Relaxed structures from a DFT study of these cases:
- an O vacancy with added 2 H near the interface of amorphous SiO2 on amorphous InGaZnO4 (model 2)
- an O vacancy near the interface of amorphous SiO2 on amorphous InGaZnO4 (model 2)

They can include metastable forms and reference structures, such as a clean host or a free molecule. Learned potentials proposed many of the starting structures, and made any amorphous part.

A periodic cell (Ga20H2In20O149Si35Zn20, charge +4), relaxed in r2SCAN:
246
Lattice="11 0 0 0 11 0 0 0 26.7144" pbc="T T T"
O 4.926 3.079 0.02
In 0.014 8.929 0.009
O 7.094 1.381 0.123
In 8.499 5.806 0.23
Zn 9.1 1.117 0.273
O 7.388 3.91 0.511
O 6.803 6.923 0.737
Zn 10.724 3.508 0.775
O 9.787 10.44 0.924
O 6.696 9.469 0.988
Ga 2.544 10.486 1.057
Zn 5.971 0.272 1.161
Zn 2.654 7.529 1.183
O 9.694 7.658 1.157
O 3.996 6.287 1.698
O 1.44 9.113 1.729
O 9.543 2.329 1.832
O 4.224 10.964 1.76
Zn 2.352 2.501 1.888
O 1.61 0.781 2.144
O 1.034 4.054 2.11
O 9.149 5.249 2.162
In 8.493 9.176 2.221
Zn 10.708 6.543 2.404
Zn 10.583 0.667 2.484
In 7.917 3.396 2.624
In 5.757 6.669 2.604
O 1.5 6.832 2.909
O 3.596 3.359 2.977
In 2.867 5.263 3.196
O 6.582 1.917 3.25
O 7.516 7.617 3.448
Ga 4.549 10.239 3.459
O 8.952 10.78 3.481
Ga 1.633 8.576 3.62
O 6.77 5.052 3.654
O 3.519 8.742 3.708
O 6.356 10.168 3.754
In 0.091 3.605 3.914
Ga 8.509 5.947 3.893
Zn 4.845 2.384 4.043
Zn 1.916 0.794 4.295
O 0.173 1.615 4.268
Ga 7.366 0.638 4.388
O 9.145 4.06 4.447
O 4.457 6.266 4.434
O 10.09 6.727 4.433
O 3.86 0.625 4.467
O 0.897 9.992 4.587
O 1.575 4.67 5.1
Zn 6.89 8.673 5.113
Zn 10.051 0.07 5.151
Ga 5.742 5.165 5.349
Ga 3.716 7.722 5.467
O 1.793 7.781 5.546
O 8.608 1.361 5.598
O 4.606 3.635 5.619
O 5.024 9.028 5.962
O 8.338 9.588 6.048
Ga 2.793 3.615 6.117
O 6.66 6.782 6.142
O 6.152 1.005 6.219
In 0.255 6.366 6.153
O 2.364 1.805 6.256
In 8.999 3.267 6.435
Ga 1.093 9.492 6.446
In 4.298 0.09 6.499
O 7.036 4.28 6.453
O 10.983 10.983 6.916
O 3.979 6.691 7.065
Zn 7.827 0.435 7.245
O 9.541 5.371 7.172
Zn 6.095 2.731 7.264
O 2.688 9.903 7.251
Ga 0.876 1.516 7.372
O 10.874 3.06 7.395
Ga 7.718 5.85 7.363
Zn 5.543 7.803 7.507
O 10.878 8.341 7.455
Ga 9.069 8.878 7.536
O 2.799 4.104 7.878
O 8.005 2.312 8.114
O 1.086 6.15 8.233
Ga 2.966 5.914 8.35
O 8.188 7.498 8.412
O 4.405 0.667 8.588
Zn 10.985 4.553 8.658
O 8.406 10.204 8.72
Zn 3.328 2.509 8.859
O 5.411 3.101 9.043
O 1.639 1.469 9.055
O 7.13 5.352 9.12
O 5.385 8.781 9.088
In 3.497 9.791 9.174
Ga 0.661 7.869 9.254
O 2.576 7.848 9.641
Ga 8.574 2.777 9.774
Ga 5.603 4.697 9.939
O 4.031 5.701 9.892
Ga 8.696 6.241 9.851
Zn 9.924 10.651 9.894
O 0.562 9.641 10.033
O 9.925 1.581 10.131
In 7.127 9.031 10.145
O 9.453 4.455 10.155
O 10.322 7.136 10.287
In 5.237 1.377 10.444
Ga 0.659 2.104 10.442
O 1.022 3.93 10.759
O 3.643 2.696 10.858
O 7.362 2.225 11.096
Ga 3.622 7.183 11.12
O 3.503 10.711 11.081
O 7.852 7.202 11.226
O 6.152 10.646 11.29
O 8.797 9.829 11.425
Ga 2.73 4.066 11.559
O 5.817 4.804 11.811
In 1.566 10.252 11.781
Zn 10.58 4.744 11.891
O 5.228 7.84 11.871
O 0.831 1.204 12.006
O 2.843 5.853 12.24
In 9.595 8.027 12.247
In 7.78 0.489 12.301
O 2.684 8.47 12.434
In 4.574 9.713 12.592
Zn 6.818 3.408 12.654
In 6.615 6.475 12.779
O 10.693 6.358 12.92
Zn 1.367 7.174 13.015
O 0.143 9.204 13.289
O 6.191 1.771 13.388
O 2.563 3.575 13.362
O 10.319 3.339 13.495
O 8.008 4.66 13.634
In 1.123 2.082 13.838
O 8.018 7.635 13.918
O 1.989 10.958 13.963
O 8.272 0.097 14.197
In 3.385 5.214 14.218
O 5.277 10.505 14.32
Si 9.17 3.909 14.484
O 5.122 6.42 14.527
Si 0.782 10.073 14.514
Si 5.495 1.056 14.668
O 4.065 1.794 14.963
O 2.067 6.595 15.145
O 10.723 0.112 15.168
O 8.443 2.808 15.436
Si 9.161 10.738 15.439
Si 8.01 7.998 15.478
O 1.634 2.677 15.745
O 9.944 4.792 15.692
O 1.218 9.061 15.73
Si 5.105 7.44 15.806
O 3.845 8.488 15.823
O 9.049 9.166 15.824
Si 2.337 7.963 15.896
Si 3.183 2.544 16.049
O 6.476 8.23 15.982
O 6.308 1.386 16.071
O 3.939 4.094 16.213
Si 7.784 1.828 16.53
O 8.504 6.821 16.521
O 8.733 0.552 16.774
Si 9.555 5.72 16.884
O 4.68 6.514 17.095
Si 4.708 4.933 17.402
O 3.283 1.822 17.503
O 6.275 4.576 17.581
O 2.037 7.669 17.684
H 1.214 7.082 17.778
O 10.798 6.16 17.922
O 7.797 2.56 18.012
O 1.057 0.216 18.081
O 8.826 4.995 18.386
Si 2.108 1.438 18.511
Si 7.394 3.984 18.567
O 3.895 4.699 18.766
O 1.347 2.728 19.107
O 10.162 9.206 19.051
Si 2.724 8.147 19.151
Si 0.307 10.343 19.219
O 3.95 9.198 19.266
Si 10.111 5.666 19.359
O 2.962 0.771 19.739
O 1.686 9.366 19.834
O 2.895 6.836 20.004
O 7.033 4.099 20.109
O 10.882 4.567 20.19
Si 3.588 5.346 20.212
Si 3.189 10.304 20.245
O 10.895 0.403 20.345
O 9.71 6.925 20.261
Si 9.446 8.537 20.423
Si 1.155 3.551 20.484
O 7.894 8.773 20.802
O 2.435 4.458 20.868
O 4.952 5.465 21.05
O 8.381 0.21 21.286
Si 6.245 4.556 21.474
O 10.241 9.331 21.621
Si 9.959 10.983 21.628
O 0.915 2.599 21.729
O 3.465 10.312 21.782
Si 7.533 9.952 21.938
O 5.94 9.982 22.069
O 5.721 3.266 22.255
O 7.315 5.401 22.319
O 10.41 0.822 22.894
Si 4.65 10.52 22.909
Si 0.38 2.087 23.165
H 10.282 6.455 23.177
O 4.97 1.034 23.32
O 8.357 7.579 23.297
O 9.811 5.644 23.43
O 8.172 9.981 23.445
Si 8.084 6.031 23.584
Si 5.32 2.574 23.668
O 10.567 3.311 23.822
O 4.086 9.703 24.143
O 1.526 1.583 24.161
O 3.981 3.243 24.298
O 1.178 5.455 24.303
Si 8.817 8.773 24.344
Si 10.762 4.725 24.545
O 6.536 2.788 24.723
O 3.194 7.235 24.673
O 10.361 8.823 24.717
O 7.682 5.584 25.011
Si 3.994 8.535 25.274
Si 2.169 6.196 25.403
O 5.544 8.141 25.483
O 8.044 8.524 25.731
Si 1.285 1.368 25.773
Si 3.606 3.462 25.866
O 10.229 4.805 26.044
O 3.004 4.94 26.053
O 10.846 1.928 26.226
O 1.557 10.847 26.199
O 2.462 2.393 26.425
Si 6.518 2.854 26.373
O 1.312 7.008 26.494
Si 6.691 8.291 26.585
O 3.415 9.016 26.683

A periodic cell (Ga20H2In20O149Si35Zn20, charge +4), relaxed in r2SCAN:
246
Lattice="11 0 0 0 11 0 0 0 26.7144" pbc="T T T"
O 4.892 3.066 0.036
In 0.018 8.94 -0.002
O 7.085 1.407 0.145
In 8.479 5.822 0.229
Zn 9.075 1.107 0.268
O 7.338 3.948 0.534
O 6.808 6.987 0.733
Zn 10.706 3.496 0.77
O 9.789 10.44 0.923
O 6.729 9.539 0.991
O 9.692 7.656 1.134
Ga 2.544 10.483 1.067
Zn 2.64 7.524 1.197
Zn 6.039 0.363 1.371
O 3.995 6.284 1.695
O 1.428 9.113 1.742
O 9.524 2.322 1.826
O 4.227 10.947 1.774
Zn 2.335 2.495 1.887
O 1.603 0.776 2.143
O 1.019 4.043 2.102
O 9.143 5.249 2.153
In 8.499 9.165 2.22
Zn 10.707 6.531 2.384
Zn 10.573 0.662 2.479
In 7.904 3.386 2.621
In 5.759 6.661 2.595
O 1.495 6.819 2.905
O 3.6 3.351 2.954
O 6.56 1.85 3.184
In 2.871 5.255 3.197
O 7.517 7.604 3.45
Ga 4.526 10.212 3.468
O 8.941 10.766 3.487
O 6.766 5.034 3.645
Ga 1.616 8.563 3.627
O 3.504 8.717 3.715
O 6.34 10.154 3.751
In 0.088 3.603 3.915
Ga 8.51 5.934 3.89
Zn 4.826 2.361 4.031
Zn 1.907 0.787 4.303
O 0.164 1.61 4.257
Ga 7.351 0.616 4.407
O 9.135 4.046 4.439
O 4.46 6.254 4.431
O 10.095 6.709 4.426
O 3.852 0.608 4.474
O 0.889 9.984 4.596
O 1.581 4.658 5.093
Zn 6.889 8.657 5.116
Zn 10.052 0.07 5.151
Ga 5.74 5.151 5.347
Ga 3.711 7.707 5.469
O 1.786 7.77 5.548
O 8.604 1.359 5.591
O 4.605 3.617 5.601
O 5.021 9.016 5.959
Ga 2.796 3.605 6.12
O 6.661 6.768 6.141
O 8.325 9.582 6.062
O 6.156 0.992 6.201
O 2.358 1.797 6.249
In 0.253 6.358 6.156
In 9.001 3.258 6.438
In 4.298 0.077 6.503
O 7.032 4.265 6.452
Ga 1.087 9.486 6.455
O 10.982 10.983 6.92
O 3.981 6.68 7.062
O 9.538 5.358 7.164
Zn 7.836 0.422 7.252
Zn 6.104 2.713 7.268
O 2.686 9.893 7.256
Ga 0.883 1.511 7.382
O 10.882 3.057 7.386
Ga 7.717 5.838 7.367
Zn 5.543 7.793 7.507
O 10.873 8.332 7.458
Ga 9.063 8.866 7.548
O 2.82 4.099 7.878
O 8.01 2.295 8.118
O 1.085 6.133 8.227
Ga 2.97 5.912 8.36
O 8.187 7.48 8.418
O 4.421 0.648 8.584
Zn 10.978 4.543 8.658
O 8.404 10.188 8.735
Zn 3.347 2.516 8.881
O 5.421 3.079 9.048
O 1.665 1.472 9.056
O 7.143 5.33 9.121
O 5.395 8.775 9.085
In 3.502 9.773 9.178
Ga 0.668 7.853 9.257
O 2.584 7.82 9.629
Ga 8.586 2.745 9.786
Ga 5.612 4.68 9.943
O 4.051 5.695 9.889
Ga 8.701 6.218 9.858
Zn 9.926 10.636 9.908
O 0.567 9.622 10.041
O 9.958 1.567 10.098
O 9.467 4.431 10.159
In 7.126 9.01 10.169
O 10.327 7.114 10.282
In 5.25 1.342 10.444
Ga 0.68 2.094 10.449
O 1.049 3.912 10.782
O 3.677 2.689 10.885
O 7.386 2.167 11.112
Ga 3.63 7.164 11.129
O 3.513 10.702 11.078
O 7.875 7.184 11.244
O 6.156 10.619 11.318
O 8.814 9.814 11.44
Ga 2.75 4.047 11.6
O 5.854 4.788 11.803
In 1.575 10.239 11.787
Zn 10.614 4.738 11.9
O 5.253 7.822 11.867
O 0.842 1.19 12.01
In 9.634 8.009 12.247
O 2.867 5.838 12.253
In 7.775 0.432 12.369
O 2.701 8.459 12.412
Zn 6.825 3.379 12.636
In 4.563 9.68 12.604
In 6.648 6.458 12.795
O 10.73 6.344 12.921
Zn 1.396 7.191 13.13
O 0.188 9.169 13.31
O 2.573 3.578 13.407
O 6.295 1.741 13.454
O 10.326 3.294 13.492
O 8.008 4.613 13.652
In 1.147 2.068 13.847
O 8.112 7.635 13.946
O 1.997 10.963 13.974
In 3.387 5.25 14.243
O 8.244 10.819 14.243
O 5.255 10.507 14.313
Si 9.165 3.838 14.48
O 5.195 6.395 14.498
Si 0.822 10.043 14.541
Si 5.519 1.034 14.695
O 4.124 1.835 14.977
O 10.716 0.052 15.182
O 2.085 6.626 15.157
O 8.46 2.688 15.403
Si 8.045 7.965 15.508
Si 9.178 10.65 15.489
O 9.907 4.705 15.705
Si 5.144 7.459 15.746
O 3.882 8.47 15.676
O 1.658 2.611 15.778
O 1.254 9.058 15.758
O 6.511 8.268 15.938
Si 2.38 7.956 16.019
O 6.33 1.297 16.112
Si 3.218 2.574 16.052
O 9.1 9.093 16.051
O 3.92 4.142 16.208
O 8.446 6.735 16.526
Si 7.799 1.771 16.55
O 8.758 0.496 16.812
Si 9.521 5.646 16.884
O 4.787 6.538 17.054
Si 4.699 4.975 17.4
O 3.358 1.909 17.537
O 6.229 4.492 17.606
O 2.294 7.812 17.673
O 10.73 6.102 17.899
H 9.733 9.164 17.949
O 1.083 0.331 18.008
O 7.806 2.515 18.019
O 8.767 4.938 18.409
Si 2.13 1.552 18.489
Si 7.359 3.926 18.587
O 3.86 4.814 18.757
O 10.108 9.286 18.868
O 1.343 2.832 19.076
Si 2.808 8.216 19.098
Si 0.387 10.441 19.144
Si 10.077 5.636 19.319
O 3.97 9.328 19.382
O 2.885 0.865 19.768
O 1.647 9.466 19.794
O 6.999 4.032 20.132
O 2.976 6.974 20.074
O 10.772 0.465 20.199
O 10.834 4.598 20.239
Si 3.577 5.453 20.213
O 9.643 6.952 20.166
Si 3.144 10.403 20.288
Si 9.335 8.503 20.421
Si 1.156 3.625 20.477
O 7.807 8.797 20.771
O 2.403 4.57 20.857
O 4.951 5.468 21.056
O 8.296 0.231 21.224
O 10.226 9.383 21.433
Si 9.884 0.045 21.512
Si 6.223 4.543 21.482
O 0.96 2.619 21.697
O 3.387 10.453 21.832
Si 7.461 9.99 21.927
O 5.878 10.002 22.094
O 5.698 3.264 22.283
O 7.315 5.392 22.311
O 10.388 0.853 22.771
Si 4.59 10.554 22.949
Si 0.385 2.091 23.115
H 10.282 6.468 23.221
O 8.364 7.589 23.256
O 4.977 1.038 23.401
O 9.804 5.649 23.437
O 8.198 9.993 23.378
Si 8.076 6.041 23.571
Si 5.304 2.593 23.703
O 10.576 3.31 23.785
O 1.482 1.531 24.135
O 4.014 9.693 24.144
O 3.954 3.257 24.312
O 1.167 5.452 24.314
Si 8.815 8.786 24.315
Si 10.754 4.711 24.541
O 6.521 2.83 24.75
O 3.205 7.212 24.705
O 10.359 8.828 24.685
O 7.664 5.635 25.007
Si 3.974 8.538 25.291
Si 2.156 6.187 25.421
O 5.538 8.209 25.494
O 8.028 8.582 25.694
Si 1.251 1.345 25.758
Si 3.574 3.452 25.881
O 10.198 4.779 26.032
O 2.965 4.925 26.088
O 10.816 1.917 26.205
O 1.529 10.83 26.205
O 2.427 2.371 26.404
Si 6.492 2.868 26.399
O 1.291 7.011 26.499
Si 6.694 8.364 26.589
O 3.383 9.009 26.696

A periodic cell (Ga20H2In20O149Si35Zn20, charge +4), relaxed in r2SCAN:
246
Lattice="11 0 0 0 11 0 0 0 26.7144" pbc="T T T"
O 4.777 3.08 0.029
O 6.987 1.391 0.111
O 3.428 8.921 0.059
In 0.003 8.95 0.062
In 8.495 5.748 0.19
Zn 9.017 1.089 0.261
O 7.271 3.92 0.539
Zn 10.724 3.414 0.67
O 6.764 6.857 0.729
O 6.741 9.423 0.851
O 9.719 10.429 0.948
Zn 5.887 0.145 0.99
Ga 2.53 10.416 1.111
Zn 2.595 7.44 1.195
O 9.664 7.658 1.165
O 3.969 6.216 1.706
O 9.508 2.309 1.792
O 1.412 9.067 1.793
O 4.214 10.923 1.765
Zn 2.311 2.458 1.859
O 1 3.994 2.042
O 9.125 5.239 2.147
O 1.596 0.736 2.159
In 8.45 9.166 2.228
Zn 10.691 6.539 2.383
Zn 10.55 0.655 2.474
In 7.909 3.392 2.618
In 5.736 6.625 2.595
O 1.484 6.779 2.934
O 3.52 3.288 3.022
In 2.863 5.218 3.22
O 6.597 1.951 3.328
O 7.487 7.603 3.441
Ga 4.563 10.216 3.471
O 8.954 10.758 3.506
O 6.768 5.041 3.669
Ga 1.63 8.537 3.652
O 3.523 8.719 3.72
O 6.375 10.151 3.73
In 0.082 3.588 3.862
Ga 8.502 5.941 3.881
Zn 4.841 2.369 4.05
Zn 1.913 0.775 4.286
O 0.17 1.604 4.26
Ga 7.382 0.628 4.388
O 9.155 4.052 4.444
O 4.456 6.24 4.445
O 10.076 6.726 4.432
O 3.861 0.6 4.471
O 0.904 9.973 4.62
O 1.56 4.637 5.103
Zn 6.898 8.659 5.113
Zn 10.073 0.062 5.162
Ga 5.751 5.149 5.362
Ga 3.73 7.705 5.471
O 8.622 1.338 5.619
O 4.606 3.623 5.63
O 1.803 7.756 5.558
O 5.035 9.019 5.961
Ga 2.792 3.593 6.123
In 0.261 6.344 6.138
O 8.337 9.563 6.067
O 6.16 0.982 6.24
O 6.672 6.768 6.161
O 2.372 1.782 6.282
In 9.016 3.249 6.429
In 4.295 0.089 6.503
O 7.05 4.266 6.467
Ga 1.102 9.484 6.468
O 10.992 10.976 6.949
O 3.997 6.688 7.078
O 9.558 5.36 7.18
Zn 7.837 0.416 7.253
Zn 6.113 2.712 7.268
O 2.701 9.888 7.269
Ga 0.889 1.506 7.408
O 10.877 3.044 7.424
Ga 7.734 5.834 7.378
Zn 5.561 7.804 7.509
O 10.894 8.331 7.473
Ga 9.083 8.861 7.549
O 2.808 4.092 7.887
O 8.031 2.301 8.129
O 1.109 6.142 8.239
Ga 2.989 5.898 8.359
O 8.209 7.484 8.439
O 4.411 0.669 8.593
Zn 10.987 4.561 8.645
O 8.427 10.194 8.734
Zn 3.337 2.512 8.887
O 5.428 3.098 9.047
O 1.645 1.477 9.101
O 7.17 5.331 9.143
O 5.418 8.78 9.094
In 3.531 9.784 9.181
Ga 0.697 7.857 9.255
O 2.607 7.845 9.648
Ga 8.607 2.779 9.78
O 4.064 5.697 9.904
Ga 8.729 6.228 9.867
Zn 9.953 10.657 9.881
Ga 5.634 4.685 9.957
O 0.574 9.626 10.066
O 9.945 1.579 10.188
O 9.499 4.451 10.182
In 7.153 9.024 10.164
O 10.363 7.118 10.292
In 5.27 1.374 10.431
Ga 0.676 2.12 10.497
O 1.066 3.929 10.838
O 3.689 2.704 10.89
O 7.391 2.234 11.106
Ga 3.663 7.19 11.127
O 3.541 10.725 11.082
O 7.919 7.206 11.261
O 6.186 10.656 11.301
O 8.837 9.83 11.43
Ga 2.786 4.077 11.604
O 5.883 4.808 11.823
In 1.607 10.274 11.778
Zn 10.642 4.777 11.935
O 5.285 7.851 11.87
O 0.855 1.218 12.069
In 9.696 8.048 12.216
In 7.823 0.491 12.298
O 2.905 5.872 12.267
O 2.731 8.49 12.424
In 4.594 9.714 12.605
Zn 6.896 3.429 12.668
In 6.685 6.485 12.789
O 10.769 6.395 12.946
Zn 1.452 7.202 13.127
O 0.214 9.227 13.329
O 2.635 3.612 13.414
O 6.385 1.778 13.469
O 10.389 3.391 13.62
O 8.062 4.69 13.697
In 1.214 2.125 13.88
O 8.175 7.653 13.978
O 2.098 10.97 13.981
In 3.457 5.277 14.246
O 8.375 10.898 14.165
O 5.338 10.538 14.296
O 5.266 6.431 14.5
Si 0.907 10.076 14.53
Si 9.208 3.948 14.58
Si 5.585 1.066 14.687
O 4.2 1.88 14.967
O 10.834 0.099 15.225
O 2.162 6.65 15.187
Si 9.263 10.844 15.43
O 8.454 2.801 15.474
Si 8.059 7.941 15.524
O 3.949 8.522 15.63
Si 5.187 7.488 15.745
O 1.753 2.616 15.805
O 1.3 9.059 15.764
O 9.89 4.811 15.855
Si 2.476 7.979 16.034
O 6.557 8.294 15.966
O 9.106 9.205 15.994
O 6.38 1.294 16.117
Si 3.314 2.618 16.064
O 3.97 4.208 16.187
Si 7.806 1.844 16.592
O 8.576 6.891 16.656
O 8.827 0.597 16.779
H 9.516 9.131 16.906
Si 9.534 5.702 17.094
O 4.813 6.583 17.05
H 0.392 9.117 17.162
Si 4.679 5.028 17.433
O 3.554 2.036 17.565
O 6.194 4.525 17.682
O 2.422 7.913 17.681
O 10.798 9.312 17.935
O 1.343 0.478 18.032
O 7.762 2.531 18.078
O 10.68 6.13 18.19
O 8.712 4.95 18.512
Si 2.373 1.633 18.564
Si 7.313 3.939 18.663
O 3.773 4.895 18.746
Si 0.505 10.413 18.888
O 1.524 2.881 19.113
Si 2.848 8.281 19.158
O 4.062 9.314 19.533
Si 9.999 5.562 19.574
O 3.158 0.913 19.801
O 1.741 9.546 19.764
O 10.536 0.093 19.947
O 2.892 7.005 20.099
O 6.957 4.038 20.204
Si 3.497 5.494 20.229
O 10.785 4.403 20.316
Si 3.196 10.434 20.357
Si 1.194 3.567 20.538
O 9.45 6.691 20.574
O 2.355 4.614 20.929
O 4.888 5.505 21.033
O 7.545 8.501 21.227
O 8.184 0.009 21.263
Si 9.795 10.781 21.369
Si 6.143 4.599 21.514
Si 9.008 7.909 21.547
O 10.053 9.147 21.562
O 1.115 2.431 21.658
O 3.221 10.479 21.93
Si 7.272 9.906 22.055
O 5.706 10.12 22.166
O 5.622 3.312 22.308
O 7.165 5.537 22.332
O 10.402 0.715 22.512
Si 0.459 1.847 23.029
Si 4.42 10.613 23.046
O 8.814 7.437 23.172
O 9.572 5.084 23.315
O 4.798 1.102 23.498
O 7.967 9.82 23.53
Si 8.18 5.821 23.56
Si 5.192 2.654 23.721
O 10.862 3.089 23.827
O 1.46 1.15 24.083
O 3.852 3.358 24.298
O 1.005 5.501 24.277
O 3.934 9.71 24.252
Si 10.668 4.579 24.407
Si 8.867 8.771 24.385
O 3.108 7.184 24.735
O 6.418 2.877 24.762
O 10.352 9.082 24.764
O 7.601 5.765 24.995
Si 3.929 8.476 25.321
Si 1.996 6.173 25.396
O 5.508 8.12 25.429
Si 1.213 1.191 25.712
O 8.057 8.266 25.652
Si 3.447 3.454 25.867
O 10.132 4.632 25.943
O 2.764 4.89 26.105
O 10.786 1.762 26.185
O 2.36 2.284 26.323
O 1.518 10.71 26.266
Si 6.385 2.873 26.41
O 1.196 7.019 26.516
Si 6.677 8.18 26.518

A periodic cell (Ga20H2In20O149Si35Zn20, charge +2), relaxed in r2SCAN:
246
Lattice="11 0 0 0 11 0 0 0 26.7144" pbc="T T T"
O 6.966 1.451 0.124
In 8.422 5.8 0.121
In 0 9.033 0.059
O 3.521 9.056 0.134
Zn 9.001 1.145 0.243
O 7.242 3.965 0.508
Zn 10.708 3.504 0.634
O 6.721 6.929 0.714
O 6.84 9.514 0.849
O 9.748 10.527 0.97
Zn 5.918 0.197 1.058
Ga 2.539 10.522 1.117
Zn 2.656 7.566 1.249
O 9.707 7.768 1.228
O 3.962 6.249 1.673
O 4.223 0.034 1.801
O 9.507 2.388 1.764
Zn 2.334 2.547 1.779
O 1.432 9.17 1.804
O 0.999 4.063 2.019
O 1.606 0.844 2.144
O 9.08 5.309 2.096
In 8.491 9.215 2.257
Zn 10.692 6.563 2.361
Zn 10.547 0.725 2.456
In 7.881 3.431 2.585
In 5.723 6.658 2.581
O 3.559 3.351 2.938
O 1.482 6.835 2.923
In 2.846 5.257 3.195
O 6.583 1.976 3.318
O 7.471 7.636 3.438
Ga 4.547 10.257 3.48
O 8.936 10.81 3.521
O 6.745 5.065 3.637
Ga 1.614 8.588 3.645
O 3.515 8.752 3.701
O 6.358 10.184 3.728
In 0.063 3.625 3.826
Ga 8.483 5.971 3.846
Zn 4.81 2.398 4.019
O 0.148 1.643 4.237
Zn 1.899 0.829 4.288
Ga 7.348 0.662 4.414
O 9.13 4.067 4.399
O 4.438 6.268 4.409
O 10.065 6.733 4.408
O 3.844 0.634 4.487
O 0.898 10.017 4.615
O 1.546 4.652 5.075
Zn 6.877 8.678 5.107
Zn 10.069 0.093 5.152
Ga 5.719 5.151 5.333
Ga 3.708 7.722 5.453
O 1.78 7.783 5.536
O 8.613 1.346 5.628
O 4.557 3.648 5.587
O 5.021 9.024 5.949
Ga 2.76 3.62 6.136
In 0.237 6.351 6.12
O 6.647 6.742 6.124
O 8.3 9.573 6.088
O 6.159 0.975 6.221
O 2.344 1.804 6.279
In 9.008 3.248 6.405
O 7.025 4.234 6.417
In 4.287 0.088 6.511
Ga 1.074 9.489 6.464
O 10.97 10.978 6.933
O 3.969 6.678 7.026
O 9.538 5.321 7.114
Zn 7.841 0.391 7.273
Zn 6.131 2.693 7.268
Ga 7.718 5.801 7.336
O 2.681 9.886 7.253
Ga 0.873 1.493 7.417
O 10.866 3.025 7.399
O 10.856 8.322 7.44
Zn 5.554 7.764 7.484
Ga 9.036 8.841 7.568
O 2.798 4.116 7.896
O 8.033 2.271 8.125
O 1.057 6.104 8.181
Ga 2.964 5.952 8.358
O 8.193 7.412 8.372
O 4.4 0.63 8.584
Zn 10.956 4.528 8.625
O 8.365 10.135 8.775
Zn 3.321 2.511 8.876
O 5.395 3.07 9.011
O 1.638 1.452 9.098
O 7.183 5.249 9.088
O 5.406 8.747 9.055
Ga 0.653 7.817 9.225
In 3.523 9.72 9.163
O 2.567 7.75 9.546
Ga 8.594 2.717 9.796
O 4.151 5.751 9.816
Ga 8.705 6.187 9.828
Ga 5.641 4.65 9.933
O 0.511 9.581 10.027
Zn 9.849 10.578 9.978
O 9.496 4.396 10.142
O 9.932 1.51 10.205
O 10.328 7.074 10.257
In 7.043 8.965 10.272
In 5.271 1.343 10.414
Ga 0.67 1.999 10.535
O 3.685 2.637 10.859
O 1.033 3.802 10.895
O 7.348 2.193 11.096
Ga 3.684 7.093 11.113
O 3.488 10.605 11.053
O 7.875 7.14 11.198
O 6.112 10.638 11.317
O 8.749 9.755 11.509
Ga 2.738 3.905 11.676
In 1.567 10.123 11.742
O 5.882 4.757 11.78
Zn 10.577 4.704 11.903
O 5.287 7.864 11.865
O 0.9 1.103 12.12
O 2.956 5.694 12.233
In 9.643 7.963 12.253
O 2.699 8.276 12.277
In 7.702 0.444 12.373
Zn 6.909 3.402 12.681
In 4.425 9.669 12.715
In 6.667 6.439 12.778
O 10.742 6.309 12.889
Zn 1.441 7.054 13.108
O 0.29 9.07 13.314
O 6.234 1.808 13.484
O 2.62 3.422 13.467
O 10.338 3.493 13.65
O 8.048 4.751 13.591
O 2.442 10.485 13.819
O 8.959 0.735 13.893
In 0.947 2.126 13.893
O 8.13 7.604 13.867
In 3.472 5.119 14.232
O 5.572 10.445 14.227
O 5.243 6.294 14.451
Si 1.128 9.866 14.486
Si 9.17 4.122 14.605
Si 5.642 0.97 14.743
O 0.167 0.081 15.019
O 2.154 6.507 15.089
O 4.194 1.559 15.207
Si 9.528 10.989 15.166
Si 8.131 8.14 15.384
O 8.978 9.499 15.395
O 8.322 3.058 15.501
O 1.649 2.458 15.76
O 9.853 5.053 15.799
Si 5.277 7.275 15.765
O 3.983 8.252 15.803
O 1.397 8.933 15.791
O 6.571 8.198 15.861
O 6.612 1.139 16.059
Si 3.193 2.425 16.091
Si 2.456 7.762 16.057
O 3.889 4.004 16.154
O 9.205 0.786 16.537
Si 7.992 1.851 16.508
O 8.797 7.258 16.567
O 5.108 6.238 17.016
Si 9.351 5.862 17.099
Si 4.669 4.742 17.416
O 3.218 1.933 17.641
O 2.348 7.459 17.673
O 5.926 3.888 17.876
O 7.969 2.395 18.041
O 8.268 5.057 17.984
O 10.491 6.287 18.24
O 0.758 0.723 18.32
Si 7.403 3.81 18.535
Si 2.025 1.728 18.681
O 3.643 4.819 18.653
O 1.393 3.111 19.235
Si 2.211 7.628 19.244
O 9.863 9.688 19.221
Si 10.847 0.012 19.452
O 3.013 9.226 19.615
Si 0.123 6.547 19.676
H 3.957 9.002 19.711
O 2.863 0.98 19.885
O 7.351 3.853 20.149
Si 3.81 5.324 20.179
O 3.283 6.867 20.162
O 9.976 1.093 20.291
O 0.959 10.292 20.447
O 0.391 5.195 20.519
Si 9.328 9.09 20.642
Si 2.509 10.601 20.583
Si 1.364 3.857 20.67
O 5.309 5.375 20.691
O 10.018 7.494 20.74
O 7.754 8.991 20.961
O 2.826 4.423 21.076
Si 6.497 4.496 21.364
H 9.799 7.157 21.67
O 7.767 0.515 21.781
Si 9.385 0.651 21.756
O 0.959 2.754 21.755
O 9.875 10.05 21.835
O 3.17 10.479 21.995
O 5.806 3.343 22.244
O 7.398 5.512 22.21
O 5.629 9.884 22.215
Si 7.226 10.011 22.186
O 9.971 1.59 22.907
Si 4.424 10.631 23.024
Si 0.435 2.256 23.206
O 4.917 1.129 23.292
O 8.9 7.407 23.252
O 9.667 5.008 23.356
Si 8.294 5.872 23.511
Si 5.287 2.673 23.61
O 7.852 9.713 23.638
O 1.319 1.175 24.022
O 3.909 3.34 24.171
O 0.515 3.511 24.181
O 0.947 6.037 24.256
Si 8.898 8.666 24.347
O 3.927 9.932 24.36
Si 10.803 4.911 24.499
O 6.449 2.851 24.727
O 3.219 7.376 24.767
O 10.331 9.166 24.788
O 7.604 5.673 24.907
Si 2.067 6.399 25.381
O 5.592 8.333 25.421
Si 4.01 8.666 25.377
Si 1.185 1.259 25.67
Si 3.44 3.523 25.717
O 8.152 8.174 25.705
O 2.75 4.974 25.884
O 10.235 4.902 26.025
O 10.758 1.843 26.156
O 2.356 2.364 26.226
O 1.529 10.801 26.258
Si 6.363 2.918 26.365
Si 6.751 8.271 26.52
O 4.752 3.186 26.643
O 1.309 7.173 26.572
